Relaxed surfaces of Sc3Te4 (I-43m)

Miller indices refer to the conventional cell with roughly a = 11.7 Å. A slab's termination, or an adsorbate's site, needn't be the most stable one. Unless it was free, the lattice is the bulk crystal's, which may come from another functional.

A (100) slab with O added as an adsorbate (1 O, 24 Sc and 32 Te atoms), relaxed in RPBE with the first 28 atoms held:
57
Lattice="11.8991 0 0 0 11.8991 0 0 0 23.872" pbc="T T F"
Te 4.495 4.495 5.832
Te 7.404 7.404 5.832
Te 7.361 1.477 6.07
Te 10.422 4.538 6.07
Te 1.477 7.361 6.07
Te 4.538 10.422 6.07
Te 1.591 1.591 6.177
Te 10.309 10.309 6.177
Sc 4.439 1.54 6.517
Sc 1.54 4.439 6.517
Sc 7.451 4.448 6.489
Sc 4.448 7.451 6.489
Sc 10.359 7.46 6.517
Sc 7.46 10.359 6.517
Sc 1.492 1.492 9.131
Sc 7.476 1.495 9.051
Sc 10.404 4.423 9.051
Sc 1.495 7.476 9.051
Sc 4.423 10.404 9.051
Sc 10.407 10.407 9.131
Te 10.435 1.464 9.164
Te 7.485 4.414 9.241
Te 4.414 7.485 9.241
Te 1.464 10.435 9.164
Te 4.475 1.526 9.329
Te 1.526 4.475 9.329
Te 10.373 7.425 9.329
Te 7.425 10.373 9.329
Te 1.369 7.424 11.939
Te 7.471 1.531 12.066
Te 4.444 4.53 12.104
Te 10.439 4.491 12.051
Te 4.524 10.55 12.088
Te 1.53 1.447 12.205
Te 10.479 10.448 12.206
Sc 10.458 1.515 12.256
Sc 1.576 4.4 12.298
Sc 10.309 7.502 12.34
Sc 1.592 10.384 12.278
Sc 7.49 10.413 12.42
Te 7.361 7.514 12.478
Sc 4.499 1.709 12.581
O 3.709 7.106 14.418
Sc 1.734 7.286 14.701
Sc 4.627 8.851 14.724
Sc 7.543 1.641 14.915
Sc 10.513 4.469 14.879
Sc 4.57 5.305 14.912
Te 10.413 1.597 15.184
Te 2.07 10.091 15.205
Te 1.602 4.452 15.282
Te 10.697 7.429 15.317
Sc 7.865 7.49 15.288
Te 7.257 10.498 15.286
Te 4.736 2.086 15.358
Te 7.682 4.544 15.377
Te 5.583 7.301 16.987

A (100) slab with O added as an adsorbate (1 O, 24 Sc and 32 Te atoms), relaxed in RPBE with the first 28 atoms held:
57
Lattice="11.8991 0 0 0 11.8991 0 0 0 23.872" pbc="T T F"
Te 4.495 4.495 5.832
Te 7.404 7.404 5.832
Te 7.361 1.477 6.07
Te 10.422 4.538 6.07
Te 1.477 7.361 6.07
Te 4.538 10.422 6.07
Te 1.591 1.591 6.177
Te 10.309 10.309 6.177
Sc 4.439 1.54 6.517
Sc 1.54 4.439 6.517
Sc 7.451 4.448 6.489
Sc 4.448 7.451 6.489
Sc 10.359 7.46 6.517
Sc 7.46 10.359 6.517
Sc 1.492 1.492 9.131
Sc 7.476 1.495 9.051
Sc 10.404 4.423 9.051
Sc 1.495 7.476 9.051
Sc 4.423 10.404 9.051
Sc 10.407 10.407 9.131
Te 10.435 1.464 9.164
Te 7.485 4.414 9.241
Te 4.414 7.485 9.241
Te 1.464 10.435 9.164
Te 4.475 1.526 9.329
Te 1.526 4.475 9.329
Te 10.373 7.425 9.329
Te 7.425 10.373 9.329
Te 1.616 1.318 12.029
Te 10.16 4.599 11.995
Te 7.556 1.523 12.129
Te 1.485 7.325 12.111
Te 4.492 10.4 12.053
Te 7.477 7.525 12.18
Sc 1.477 10.289 12.233
Te 10.446 10.531 12.214
Te 4.191 4.408 12.313
Sc 7.492 10.416 12.348
Sc 4.535 1.538 12.36
Sc 10.393 7.511 12.397
Sc 1.217 4.249 12.831
Sc 10.734 1.795 12.975
O 11.879 3.129 13.939
Sc 7.441 7.471 14.94
Sc 1.542 7.582 14.94
Sc 4.428 10.398 14.867
Sc 7.313 1.608 14.957
Sc 10.656 4.288 15.028
Sc 4.471 4.534 15.056
Te 1.57 10.408 15.184
Te 4.433 1.51 15.338
Te 10.414 7.301 15.341
Te 7.331 10.452 15.311
Te 7.359 4.555 15.6
Te 4.525 7.524 15.573
Te 9.976 1.54 15.824
Te 1.657 4.897 15.933

A (100) slab (24 Sc and 32 Te atoms), relaxed in RPBE with the first 28 atoms held:
56
Lattice="11.8991 0 0 0 11.8991 0 0 0 23.872" pbc="T T F"
Te 4.495 4.495 5.832
Te 7.404 7.404 5.832
Te 7.361 1.477 6.07
Te 10.422 4.538 6.07
Te 1.477 7.361 6.07
Te 4.538 10.422 6.07
Te 1.591 1.591 6.177
Te 10.309 10.309 6.177
Sc 4.439 1.54 6.517
Sc 1.54 4.439 6.517
Sc 7.451 4.448 6.489
Sc 4.448 7.451 6.489
Sc 10.359 7.46 6.517
Sc 7.46 10.359 6.517
Sc 1.492 1.492 9.131
Sc 7.476 1.495 9.051
Sc 10.404 4.423 9.051
Sc 1.495 7.476 9.051
Sc 4.423 10.404 9.051
Sc 10.407 10.407 9.131
Te 10.435 1.464 9.164
Te 7.485 4.414 9.241
Te 4.414 7.485 9.241
Te 1.464 10.435 9.164
Te 4.475 1.526 9.329
Te 1.526 4.475 9.329
Te 10.373 7.425 9.329
Te 7.425 10.373 9.329
Te 7.425 1.521 12.043
Te 10.376 4.472 12.042
Te 1.524 7.421 12.043
Te 4.476 10.372 12.042
Te 4.417 4.412 12.136
Te 7.485 7.48 12.135
Te 1.464 1.46 12.206
Sc 10.409 1.489 12.237
Sc 1.492 10.405 12.237
Te 10.437 10.433 12.206
Sc 4.422 1.494 12.317
Sc 1.497 4.417 12.318
Sc 10.404 7.475 12.317
Sc 7.48 10.399 12.317
Sc 7.465 1.535 14.855
Sc 4.451 4.446 14.886
Sc 10.363 4.432 14.854
Sc 7.452 7.445 14.886
Sc 1.545 7.458 14.856
Sc 4.44 10.355 14.855
Te 10.312 1.584 15.192
Te 1.594 10.303 15.195
Te 4.544 1.472 15.3
Te 1.48 4.536 15.301
Te 10.424 7.354 15.299
Te 7.362 10.416 15.3
Te 7.407 4.49 15.547
Te 4.499 7.397 15.56

A (100) slab with CO added as an adsorbate (1 C, 1 O, 24 Sc and 32 Te atoms), relaxed in RPBE with the first 28 atoms held:
58
Lattice="11.8991 0 0 0 11.8991 0 0 0 23.872" pbc="T T F"
Te 4.495 4.495 5.832
Te 7.404 7.404 5.832
Te 7.361 1.477 6.07
Te 10.422 4.538 6.07
Te 1.477 7.361 6.07
Te 4.538 10.422 6.07
Te 1.591 1.591 6.177
Te 10.309 10.309 6.177
Sc 4.439 1.54 6.517
Sc 1.54 4.439 6.517
Sc 7.451 4.448 6.489
Sc 4.448 7.451 6.489
Sc 10.359 7.46 6.517
Sc 7.46 10.359 6.517
Sc 1.492 1.492 9.131
Sc 7.476 1.495 9.051
Sc 10.404 4.423 9.051
Sc 1.495 7.476 9.051
Sc 4.423 10.404 9.051
Sc 10.407 10.407 9.131
Te 10.435 1.464 9.164
Te 7.485 4.414 9.241
Te 4.414 7.485 9.241
Te 1.464 10.435 9.164
Te 4.475 1.526 9.329
Te 1.526 4.475 9.329
Te 10.373 7.425 9.329
Te 7.425 10.373 9.329
Te 7.423 1.523 12.039
Te 10.374 4.475 12.042
Te 1.522 7.427 12.043
Te 4.476 10.381 12.04
Te 4.407 4.416 12.117
Te 7.484 7.481 12.133
Te 1.461 1.465 12.202
Sc 1.49 10.41 12.237
Te 10.437 10.436 12.193
Sc 4.419 1.504 12.315
Sc 10.404 1.52 12.253
Sc 1.482 4.428 12.329
Sc 10.401 7.452 12.334
Sc 7.484 10.399 12.318
Sc 7.454 1.541 14.851
Sc 10.395 4.436 14.946
Sc 4.461 4.456 14.87
Sc 1.548 7.473 14.856
Sc 7.453 7.45 14.884
Sc 4.439 10.361 14.852
Te 10.299 1.545 15.193
Te 1.593 10.319 15.19
Te 4.535 1.478 15.293
Te 1.518 4.553 15.296
Te 10.429 7.393 15.299
Te 7.358 10.423 15.297
Te 7.382 4.497 15.506
Te 4.501 7.415 15.547
C 10.482 4.315 17.255
O 10.541 4.237 18.399

A (100) slab with CO added as an adsorbate (1 C, 1 O, 24 Sc and 32 Te atoms), relaxed in RPBE with the first 28 atoms held:
58
Lattice="11.8991 0 0 0 11.8991 0 0 0 23.872" pbc="T T F"
Te 4.495 4.495 5.832
Te 7.404 7.404 5.832
Te 7.361 1.477 6.07
Te 10.422 4.538 6.07
Te 1.477 7.361 6.07
Te 4.538 10.422 6.07
Te 1.591 1.591 6.177
Te 10.309 10.309 6.177
Sc 4.439 1.54 6.517
Sc 1.54 4.439 6.517
Sc 7.451 4.448 6.489
Sc 4.448 7.451 6.489
Sc 10.359 7.46 6.517
Sc 7.46 10.359 6.517
Sc 1.492 1.492 9.131
Sc 7.476 1.495 9.051
Sc 10.404 4.423 9.051
Sc 1.495 7.476 9.051
Sc 4.423 10.404 9.051
Sc 10.407 10.407 9.131
Te 10.435 1.464 9.164
Te 7.485 4.414 9.241
Te 4.414 7.485 9.241
Te 1.464 10.435 9.164
Te 4.475 1.526 9.329
Te 1.526 4.475 9.329
Te 10.373 7.425 9.329
Te 7.425 10.373 9.329
Te 7.425 1.494 12.063
Te 4.424 4.357 12.124
Te 10.404 4.472 12.062
Te 1.506 7.429 12.124
Te 7.539 7.471 12.132
Te 4.468 10.393 12.131
Te 1.462 1.478 12.162
Sc 10.404 1.494 12.22
Sc 1.516 10.373 12.217
Te 10.414 10.433 12.152
Sc 4.419 1.464 12.343
Sc 1.526 4.458 12.348
Sc 10.43 7.477 12.349
Sc 7.432 10.371 12.347
Sc 7.498 1.517 14.891
Sc 4.451 4.314 14.893
Sc 10.375 4.405 14.891
Sc 7.584 7.438 14.904
Te 1.301 10.577 15.011
Te 4.723 7.17 15.101
Te 10.351 1.549 15.162
Sc 1.861 7.738 15.243
Te 4.568 1.426 15.309
Te 1.508 4.639 15.291
Te 10.476 7.329 15.306
Sc 4.202 10.138 15.283
Te 7.29 10.388 15.284
Te 7.467 4.426 15.589
C 2.885 8.911 16.702
O 3.632 9.674 17.33
